Relaxed structures from a DFT study of interstitial Cu at the threading mixed (a+c) dislocation in GaN (P63mc)

They can include metastable forms and reference structures, such as a clean host or a free molecule. Learned potentials proposed many of the starting structures, and made any amorphous part.

The defect in the dipole's cell (CuGa336N336, net moment 1 μB), relaxed in r2SCAN:
673
Lattice="19.2073 -19.3712 2.4399 18.9034 19.3712 -3.2153 0 0 10.3674" pbc="T T T"
N 21.718 9.213 -1.761
N 16.983 11.986 -1.816
N 23.351 11.992 -1.772
N 20.19 11.981 -1.721
N 15.582 14.819 -1.627
N 18.78 14.766 -1.58
N 21.953 14.76 -1.596
Ga 28.042 7.448 -1.506
Ga 13.691 10.153 -1.546
Ga 15.301 7.287 -1.374
Ga 26.455 10.161 -1.364
N 20.659 17.536 -1.376
N 17.489 17.569 -1.348
Ga 24.915 7.422 -1.198
Ga 16.907 10.111 -1.245
Ga 23.307 10.156 -1.164
Ga 15.376 12.929 -1.232
Ga 24.95 12.914 -1.167
Ga 26.621 4.714 -1.132
Ga 18.552 7.348 -1.131
Ga 21.761 7.386 -1.079
Ga 20.126 10.13 -1.124
Ga 18.599 12.895 -1.073
Ga 21.793 12.905 -1.056
Ga 20.334 4.613 -0.917
Ga 23.509 4.647 -0.946
Ga 17.213 15.695 -0.88
Ga 20.399 15.672 -0.88
Ga 28.601 2.08 -0.805
Ga 22.296 1.867 -0.653
Ga 25.456 1.912 -0.718
Ga 35.385 1.015 -0.56
Ga 32.223 1.267 -0.574
Ga 19.136 1.825 -0.636
Ga 19.114 18.454 -0.648
Ga 30.35 -0.532 -0.511
Ga 27.368 -0.817 -0.401
N 32.569 4.784 -0.362
N 7.086 4.635 -0.276
Ga 12.853 0.538 -0.127
Ga 34.176 3.796 -0.089
N 10.361 4.571 -0.11
N 8.858 7.38 -0.075
Ga 9.892 0.841 0.039
Ga 29.591 -3.603 0.145
Ga 3.59 0.922 0.082
Ga 6.747 0.913 0.056
N 10.513 10.171 0.065
N 12.122 7.314 0.217
N 31.488 -4.399 0.285
Ga 16.785 -3.798 0.306
Ga 5.452 3.695 0.276
Ga 8.662 3.663 0.337
N 29.553 4.798 0.269
N 13.73 4.403 0.41
Ga 7.208 6.461 0.449
N 27.98 7.47 0.434
N 13.727 10.165 0.428
Ga 11.934 3.573 0.561
Ga 10.429 6.408 0.636
N 15.333 7.282 0.599
N 26.408 10.183 0.581
Ga 31.324 -6.325 0.727
N 12.203 -4.774 0.726
Ga 31.189 4.086 0.725
N 24.893 7.418 0.747
N 16.923 10.125 0.721
N 15.379 12.964 0.735
Ga 15.394 -6.587 0.829
N 26.595 4.688 0.809
N 18.568 7.333 0.832
N 20.12 10.136 0.833
N 23.283 10.167 0.786
N 24.901 12.947 0.782
N 10.645 -7.439 0.888
N 17.126 4.506 0.925
Ga 29.605 6.605 0.887
N 21.761 7.376 0.875
Ga 12.08 9.195 0.858
N 18.581 12.918 0.887
N 21.759 12.929 0.897
N 20.359 4.583 1.043
N 23.52 4.624 1.005
Ga 13.677 6.287 1.021
Ga 13.843 -9.27 1.074
N 33.529 -1.65 1.145
N 28.65 2.003 1.146
Ga 28.02 9.273 1.065
Ga 13.696 12.04 1.082
N 17.14 15.727 1.074
N 20.342 15.707 1.074
N 7.557 -7.39 1.246
Ga 13.844 -4.061 1.183
N 25.486 1.877 1.238
Ga 15.281 9.171 1.203
Ga 12.277 -6.585 1.336
N 9.233 -4.669 1.276
Ga 33.168 -3.557 1.33
N 16.005 1.642 1.344
N 19.16 1.783 1.322
N 22.323 1.836 1.304
Ga 26.503 6.531 1.313
Ga 24.882 9.248 1.349
N 19.059 18.496 1.305
N 30.317 -0.552 1.417
N 35.38 1.033 1.397
N 32.248 1.324 1.365
Ga 28.195 3.833 1.401
Ga 16.954 6.4 1.409
Ga 18.514 9.2 1.425
Ga 16.939 11.983 1.406
Ga 10.693 -9.241 1.504
N 6.177 -4.61 1.516
N 27.352 -0.85 1.543
Ga 23.371 6.48 1.519
Ga 21.721 9.225 1.47
Ga 20.168 11.976 1.505
Ga 23.349 11.991 1.462
Ga 15.426 14.812 1.513
N 11.207 -1.987 1.567
N 21.064 -0.961 1.634
N 24.221 -0.921 1.585
Ga 15.593 3.515 1.576
Ga 20.19 6.452 1.552
Ga 18.723 14.745 1.632
Ga 21.922 14.746 1.632
N 8.071 -1.851 1.697
N 14.761 -1.364 1.698
N 17.893 -1.054 1.708
Ga 18.804 3.655 1.736
Ga 25.133 3.736 1.667
Ga 9.169 -6.506 1.788
N 4.916 -1.832 1.789
Ga 35.179 -0.849 1.848
N 12.833 0.569 1.802
Ga 21.992 3.7 1.757
N 34.145 3.866 1.843
Ga 20.622 17.516 1.848
Ga 10.836 -3.824 1.854
N 22.999 -3.709 1.895
N 26.183 -3.674 1.877
Ga 32.124 -0.596 1.947
Ga 27.144 1.036 1.946
Ga 17.448 17.539 1.874
N 19.854 -3.747 1.995
N 3.609 0.943 2.037
N 6.769 0.939 2.011
N 9.905 0.882 1.99
Ga 23.957 0.953 2.012
Ga 30.361 1.459 2.022
N 23.079 -14.725 2.136
N 24.801 -6.467 2.121
Ga 7.78 -3.709 2.149
N 29.451 -3.587 2.108
Ga 17.662 0.834 2.092
Ga 20.795 0.913 2.056
N 19.915 -14.712 2.213
N 24.826 -11.976 2.244
N 23.262 -9.23 2.239
N 21.61 -6.489 2.161
N 28.038 -6.444 2.233
N 16.76 -3.881 2.242
Ga 29.017 -1.668 2.248
Ga 14.653 0.579 2.245
Ga 33.859 2.013 2.167
N 5.473 3.716 2.233
N 21.632 -11.979 2.271
N 26.476 -9.216 2.286
Ga 4.654 -3.691 2.285
Ga 22.693 -1.838 2.341
Ga 25.852 -1.793 2.302
N 8.691 3.696 2.3
N 16.792 -14.65 2.409
N 18.476 -11.966 2.44
N 20.088 -9.248 2.35
N 18.465 -6.538 2.359
Ga 19.54 -1.882 2.417
Ga 12.881 -1.401 2.405
Ga 9.715 -1.003 2.394
N 7.223 6.473 2.409
Ga 16.385 -2.035 2.523
Ga 3.371 -0.922 2.527
Ga 6.537 -0.93 2.471
N 11.967 3.597 2.519
N 31.067 3.761 2.538
Ga 19.639 -18.44 2.575
N 16.933 -9.256 2.618
Ga 24.62 -4.59 2.599
Ga 27.818 -4.545 2.625
N 10.463 6.424 2.603
Ga 21.488 -15.679 2.747
N 31.332 -6.369 2.686
Ga 21.465 -4.624 2.656
Ga 11.569 1.7 2.718
Ga 5.225 1.849 2.732
Ga 8.394 1.817 2.736
N 15.334 -11.935 2.761
Ga 23.223 -7.376 2.811
Ga 26.421 -7.345 2.848
N 15.335 -6.559 2.767
Ga 18.375 -4.684 2.842
Ga 2.062 1.849 2.768
N 29.544 6.54 2.824
N 12.112 9.188 2.833
Ga 18.354 -15.659 2.871
Ga 23.223 -12.909 2.855
Ga 21.692 -10.154 2.929
Ga 24.865 -10.134 2.891
Ga 20.079 -7.411 2.935
Ga 7.101 4.606 2.947
Ga 32.674 4.684 2.885
Ga 20.066 -12.913 2.952
Ga 28.073 -10.133 3.01
N 13.784 -9.24 3.014
N 13.723 -3.776 3
N 13.738 6.297 2.999
N 27.971 9.242 3.006
Ga 18.549 -10.161 3.118
Ga 29.657 -7.316 3.086
Ga 10.364 4.528 3.103
Ga 8.838 7.357 3.145
N 13.702 12.076 3.054
Ga 16.941 -12.88 3.192
N 12.202 -11.895 3.206
Ga 16.962 -7.44 3.229
Ga 31.242 -4.473 3.243
N 15.308 9.177 3.175
N 12.213 -6.527 3.276
Ga 15.311 -4.721 3.323
N 33.054 -3.577 3.325
N 28.097 3.743 3.34
N 26.448 6.488 3.257
N 24.855 9.231 3.295
Ga 10.449 10.136 3.291
N 10.636 -9.207 3.445
N 16.979 6.384 3.374
Ga 12.08 7.293 3.427
N 18.525 9.202 3.386
N 21.714 9.216 3.423
N 16.953 12.011 3.373
N 23.347 11.993 3.412
Ga 15.411 -10.142 3.451
N 15.537 3.522 3.517
Ga 29.697 4.746 3.511
N 20.179 6.43 3.509
N 23.337 6.45 3.469
N 20.181 11.985 3.463
N 15.526 14.894 3.513
Ga 13.83 -12.799 3.605
N 25.063 3.688 3.613
Ga 13.759 4.419 3.643
Ga 13.674 10.165 3.637
N 18.778 14.769 3.591
N 21.952 14.76 3.584
Ga 13.837 -7.445 3.671
N 9.107 -6.463 3.731
N 18.762 3.625 3.695
N 21.94 3.66 3.71
Ga 28.042 7.448 3.678
N 10.737 -3.738 3.789
N 35.111 -0.826 3.794
Ga 15.296 7.294 3.809
Ga 26.454 10.161 3.82
N 20.661 17.539 3.803
N 17.497 17.588 3.833
Ga 12.265 -10.107 3.874
N 32.083 -0.601 3.885
N 27.063 0.997 3.905
Ga 16.894 10.127 3.936
Ga 15.346 12.987 3.94
Ga 12.351 -4.727 3.973
N 17.611 0.792 4.041
N 20.737 0.865 4.01
N 23.887 0.905 3.968
N 30.285 1.333 3.959
Ga 26.618 4.717 4.05
Ga 24.914 7.424 3.985
Ga 23.305 10.157 4.019
Ga 24.948 12.914 4.016
Ga 10.71 -7.417 4.133
N 7.709 -3.658 4.095
N 33.843 2.083 4.114
Ga 17.08 4.559 4.137
Ga 18.547 7.354 4.052
Ga 21.758 7.389 4.104
Ga 20.121 10.133 4.059
Ga 18.591 12.901 4.111
Ga 21.789 12.906 4.127
N 4.594 -3.651 4.235
N 28.89 -1.694 4.191
N 14.614 0.551 4.178
Ga 23.504 4.651 4.237
N 22.624 -1.889 4.295
N 25.772 -1.841 4.26
Ga 33.46 -1.769 4.333
N 12.824 -1.325 4.341
Ga 20.329 4.616 4.266
Ga 17.237 15.712 4.281
Ga 20.404 15.675 4.299
N 19.479 -1.938 4.371
N 6.475 -0.882 4.426
N 9.653 -0.949 4.353
Ga 28.589 2.086 4.374
N 19.649 -18.419 4.53
Ga 7.581 -7.388 4.487
Ga 9.261 -4.692 4.52
N 16.377 -2.115 4.473
N 3.314 -0.88 4.48
Ga 19.129 1.828 4.547
Ga 22.285 1.871 4.53
Ga 25.437 1.927 4.461
Ga 19.127 18.463 4.537
N 21.386 -4.672 4.606
N 24.52 -4.638 4.555
N 27.616 -4.621 4.563
Ga 35.346 0.975 4.61
Ga 32.204 1.244 4.602
Ga 15.98 1.719 4.566
N 21.5 -15.661 4.701
Ga 30.296 -0.53 4.684
N 11.504 1.787 4.676
N 2.01 1.889 4.721
N 5.179 1.891 4.686
N 8.353 1.867 4.691
N 18.35 -15.638 4.819
N 23.227 -12.897 4.809
N 24.86 -10.138 4.849
N 23.185 -7.401 4.765
N 26.397 -7.375 4.81
N 18.285 -4.746 4.786
Ga 6.166 -4.624 4.752
Ga 11.153 -2.073 4.801
Ga 24.171 -0.879 4.813
Ga 27.278 -0.767 4.774
N 32.574 4.785 4.82
N 20.053 -12.903 4.901
N 21.669 -10.158 4.879
N 20.024 -7.437 4.882
Ga 8.037 -1.883 4.924
Ga 14.729 -1.282 4.936
Ga 17.866 -0.992 4.931
Ga 21.029 -0.921 4.862
N 7.084 4.638 4.909
N 28.078 -10.152 4.975
N 30.674 -4.619 5.04
Ga 29.034 -3.476 5.025
Ga 4.884 -1.853 5.017
N 16.908 -12.863 5.133
N 18.509 -10.165 5.062
N 29.623 -7.393 5.053
Ga 22.935 -3.676 5.129
Ga 26.048 -3.635 5.125
Ga 12.85 0.54 5.057
Ga 34.171 3.781 5.092
N 10.36 4.575 5.074
N 8.86 7.389 5.112
N 16.889 -7.475 5.172
Ga 19.825 -3.709 5.231
Ga 9.889 0.842 5.223
Ga 6.743 0.913 5.24
Ga 18.114 -17.499 5.292
Ga 24.763 -6.442 5.345
N 15.188 -4.815 5.26
Ga 3.582 0.921 5.266
N 10.514 10.199 5.263
Ga 19.96 -14.753 5.449
Ga 23.11 -14.754 5.366
N 15.353 -10.163 5.392
Ga 21.6 -6.465 5.394
N 29.554 4.803 5.449
N 12.123 7.323 5.401
N 13.762 -12.844 5.544
Ga 21.658 -11.993 5.505
Ga 24.832 -11.987 5.471
Ga 23.262 -9.224 5.47
Ga 26.453 -9.212 5.51
Ga 27.966 -6.397 5.454
Ga 16.775 -3.798 5.491
Ga 5.45 3.695 5.46
Ga 8.661 3.664 5.521
Ga 16.861 -14.707 5.65
Ga 20.111 -9.242 5.588
N 13.761 -7.482 5.611
Ga 18.482 -6.512 5.601
N 13.727 4.407 5.593
Ga 7.209 6.466 5.635
N 27.981 7.471 5.618
N 13.735 10.18 5.609
Ga 18.525 -11.988 5.68
Ga 11.933 3.576 5.745
N 12.202 -10.138 5.813
Ga 31.167 -6.439 5.828
Ga 10.43 6.414 5.82
N 15.332 7.284 5.781
N 26.409 10.183 5.764
Ga 16.979 -9.268 5.86
N 12.2 -4.774 5.91
Ga 31.192 4.094 5.901
N 24.893 7.418 5.93
N 16.927 10.123 5.901
N 15.414 12.994 5.911
Ga 15.4 -11.973 6.003
Ga 15.391 -6.588 6.013
N 26.593 4.693 5.992
N 18.568 7.332 6.015
Ga 12.084 9.209 6.041
N 20.124 10.133 6.016
N 23.284 10.165 5.969
N 24.905 12.946 5.965
N 10.643 -7.439 6.072
N 17.125 4.507 6.108
Ga 29.607 6.608 6.07
N 21.761 7.376 6.058
N 18.6 12.918 6.072
N 21.768 12.928 6.08
N 20.357 4.583 6.226
N 23.516 4.627 6.188
Ga 13.677 6.29 6.205
Ga 28.021 9.274 6.249
N 17.28 15.745 6.24
Ga 13.842 -9.271 6.258
N 33.568 -1.577 6.303
N 28.649 2.015 6.326
Ga 13.714 12.058 6.262
N 20.392 15.712 6.254
Ga 12.272 -11.934 6.449
N 7.556 -7.389 6.43
Ga 13.84 -4.061 6.368
N 25.474 1.892 6.419
Ga 15.284 9.173 6.387
Ga 12.275 -6.585 6.52
N 9.232 -4.668 6.459
N 32.251 1.353 6.539
N 16.005 1.641 6.528
N 19.158 1.783 6.506
N 22.318 1.838 6.487
Ga 26.503 6.534 6.497
Ga 24.884 9.248 6.533
N 19.097 18.508 6.49
N 30.318 -0.531 6.605
N 35.39 1.072 6.566
Ga 28.196 3.843 6.582
Ga 16.954 6.4 6.592
Ga 18.518 9.197 6.608
Ga 16.958 11.973 6.583
Ga 23.355 11.988 6.646
Ga 10.693 -9.241 6.687
N 6.176 -4.61 6.698
Ga 30.995 -3.826 6.743
N 27.306 -0.794 6.72
Ga 20.19 6.451 6.736
Ga 23.371 6.482 6.703
Ga 21.724 9.223 6.654
Ga 20.179 11.97 6.689
N 11.206 -1.987 6.75
N 21.058 -0.961 6.818
N 24.207 -0.916 6.767
Ga 15.595 3.515 6.762
Ga 18.803 14.742 6.826
Ga 21.951 14.743 6.818
Ga 15.68 14.79 6.799
Ga 33.413 -3.386 6.896
N 8.07 -1.85 6.881
N 14.759 -1.365 6.882
N 17.889 -1.054 6.892
Ga 18.804 3.655 6.921
Ga 21.991 3.701 6.941
Ga 25.129 3.744 6.853
Ga 9.168 -6.506 6.971
Ga 10.834 -3.823 7.038
N 29.156 -3.389 6.966
N 4.917 -1.832 6.971
Ga 35.216 -0.792 7.027
N 12.832 0.569 6.987
N 34.145 3.876 7.026
Ga 20.647 17.518 7.035
N 22.986 -3.708 7.084
N 26.155 -3.661 7.088
Ga 32.135 -0.556 7.128
Ga 27.131 1.074 7.141
Ga 17.496 17.554 7.06
N 18.058 -17.456 7.243
N 19.848 -3.748 7.181
N 3.611 0.945 7.22
N 6.769 0.94 7.194
N 9.904 0.883 7.174
Ga 20.793 0.914 7.241
Ga 23.953 0.958 7.197
Ga 30.377 1.515 7.216
N 23.076 -14.726 7.32
N 21.608 -6.489 7.346
N 24.796 -6.461 7.303
Ga 7.779 -3.709 7.332
Ga 17.661 0.833 7.276
N 19.907 -14.72 7.397
N 24.828 -11.972 7.429
N 23.262 -9.23 7.424
N 28.042 -6.381 7.424
N 16.758 -3.882 7.427
Ga 14.653 0.579 7.428
Ga 33.866 2.026 7.354
N 5.476 3.72 7.417
N 21.63 -11.982 7.455
N 20.087 -9.25 7.535
N 26.481 -9.201 7.472
N 18.463 -6.54 7.544
Ga 4.655 -3.691 7.466
Ga 22.689 -1.836 7.529
Ga 25.841 -1.777 7.493
Ga 28.959 -1.559 7.452
N 8.692 3.699 7.483
N 16.786 -14.659 7.592
N 18.474 -11.97 7.624
Ga 19.537 -1.882 7.602
Ga 12.88 -1.4 7.589
Ga 9.715 -1.002 7.577
N 7.232 6.486 7.594
Ga 16.383 -2.035 7.708
Ga 3.375 -0.92 7.71
Ga 6.538 -0.929 7.655
N 11.967 3.598 7.703
N 31.062 3.758 7.714
Ga 19.622 -18.448 7.757
N 16.933 -9.258 7.802
N 31.332 -6.313 7.827
Ga 21.461 -4.625 7.843
Ga 24.615 -4.586 7.793
N 10.467 6.429 7.787
Ga 21.483 -15.682 7.931
N 15.336 -11.936 7.945
Ga 27.849 -4.484 7.863
Ga 11.568 1.702 7.902
Ga 8.394 1.819 7.919
Ga 5.227 1.852 7.915
Ga 23.224 -12.908 8.039
Ga 23.224 -7.375 7.995
Ga 26.432 -7.324 8.023
N 15.335 -6.56 7.951
Ga 18.372 -4.686 8.027
Ga 2.066 1.854 7.951
N 29.545 6.539 8.008
N 12.128 9.192 8.013
Ga 18.344 -15.673 8.051
Ga 20.064 -12.918 8.136
Ga 21.692 -10.155 8.113
Ga 24.87 -10.126 8.075
Ga 20.078 -7.413 8.118
Ga 7.105 4.613 8.13
Ga 32.672 4.683 8.07
Ga 28.079 -10.117 8.201
N 13.785 -9.241 8.197
N 13.723 -3.777 8.185
N 13.74 6.296 8.183
N 27.972 9.242 8.189
N 13.762 12.043 8.243
Ga 18.548 -10.164 8.302
Ga 29.692 -7.26 8.285
Ga 10.364 4.532 8.286
Ga 8.85 7.376 8.327
Ga 16.939 -12.886 8.375
N 12.205 -11.895 8.389
Ga 16.962 -7.442 8.413
N 26.449 6.486 8.441
N 15.322 9.164 8.359
N 12.214 -6.528 8.459
Ga 15.311 -4.722 8.507
N 28.099 3.739 8.522
N 24.856 9.23 8.479
Ga 10.494 10.186 8.465
Ga 15.412 -10.144 8.635
N 10.637 -9.208 8.628
N 16.983 6.378 8.558
Ga 12.083 7.297 8.61
N 18.536 9.192 8.569
N 15.54 3.521 8.703
Ga 29.696 4.745 8.698
N 20.183 6.426 8.693
N 23.34 6.447 8.654
Ga 13.833 -12.8 8.789
Cu 31.971 -4.594 8.765
N 33.517 -3.378 8.788
N 25.07 3.681 8.8
Ga 13.761 4.418 8.827
Ga 13.838 -7.446 8.854
N 9.109 -6.464 8.914
N 18.766 3.622 8.879
N 21.945 3.656 8.895
N 10.74 -3.738 8.973
N 35.205 -0.747 8.977
Ga 12.266 -10.108 9.057
N 32.144 -0.562 9.057
N 27.091 0.979 9.1
N 30.307 1.35 9.15
Ga 12.352 -4.729 9.156
N 17.616 0.79 9.226
N 20.746 0.862 9.195
N 23.902 0.899 9.153
Ga 10.711 -7.418 9.316
N 7.716 -3.658 9.277
N 33.864 2.102 9.305
Ga 17.083 4.555 9.322
N 4.612 -3.65 9.417
N 25.829 -1.84 9.448
N 29.004 -1.759 9.406
N 14.617 0.549 9.361
N 22.654 -1.889 9.483
N 12.827 -1.326 9.525
N 9.657 -0.95 9.536
N 19.493 -1.938 9.556
Ga 33.584 -1.63 9.578
N 6.483 -0.882 9.61
N 19.652 -18.411 9.713
Ga 7.584 -7.389 9.671
Ga 9.265 -4.693 9.704
N 16.384 -2.115 9.657
N 3.33 -0.877 9.663
N 21.425 -4.665 9.794
N 24.627 -4.621 9.75
N 27.957 -4.539 9.844
Ga 15.984 1.716 9.751
N 21.503 -15.656 9.884
N 23.209 -7.388 9.95
Ga 6.177 -4.625 9.936
N 11.506 1.786 9.859
N 2.022 1.895 9.904
N 5.185 1.892 9.869
N 8.356 1.866 9.875
N 18.354 -15.626 9.999
N 23.233 -12.891 9.993
N 24.876 -10.124 10.032
N 26.444 -7.343 9.988
N 18.301 -4.743 9.971
Ga 11.156 -2.073 9.985
Ga 21.047 -0.924 10.046
Ga 24.211 -0.887 9.999
N 20.057 -12.896 10.084
N 21.678 -10.151 10.063
N 20.035 -7.431 10.065
Ga 8.042 -1.884 10.108
Ga 14.733 -1.283 10.12
Ga 17.875 -0.993 10.115
N 18.513 -10.162 10.246
N 28.107 -10.117 10.165
Ga 4.895 -1.853 10.201
N 16.91 -12.858 10.316
N 29.742 -7.292 10.258
Ga 22.994 -3.676 10.309
Ga 26.21 -3.629 10.293
N 16.894 -7.473 10.355
N 15.195 -4.814 10.444
Ga 19.848 -3.709 10.413
Ga 18.124 -17.482 10.475
Ga 23.114 -14.749 10.549
Ga 24.796 -6.433 10.53
Ga 19.964 -14.747 10.631
N 15.354 -10.162 10.576
Ga 21.615 -6.462 10.577
Ga 28.036 -6.394 10.639
N 13.761 -12.845 10.729
Ga 21.662 -11.988 10.688
Ga 24.839 -11.977 10.655
Ga 23.272 -9.215 10.653
Ga 26.471 -9.193 10.693
Ga 16.863 -14.701 10.834
Ga 20.116 -9.238 10.771
N 13.763 -7.481 10.794
Ga 18.489 -6.51 10.784
Ga 18.527 -11.984 10.863
N 12.202 -10.138 10.997
Ga 16.981 -9.267 11.043
Ga 15.399 -11.973 11.187
Ga 12.272 -11.933 11.633
N 18.085 -17.43 12.428
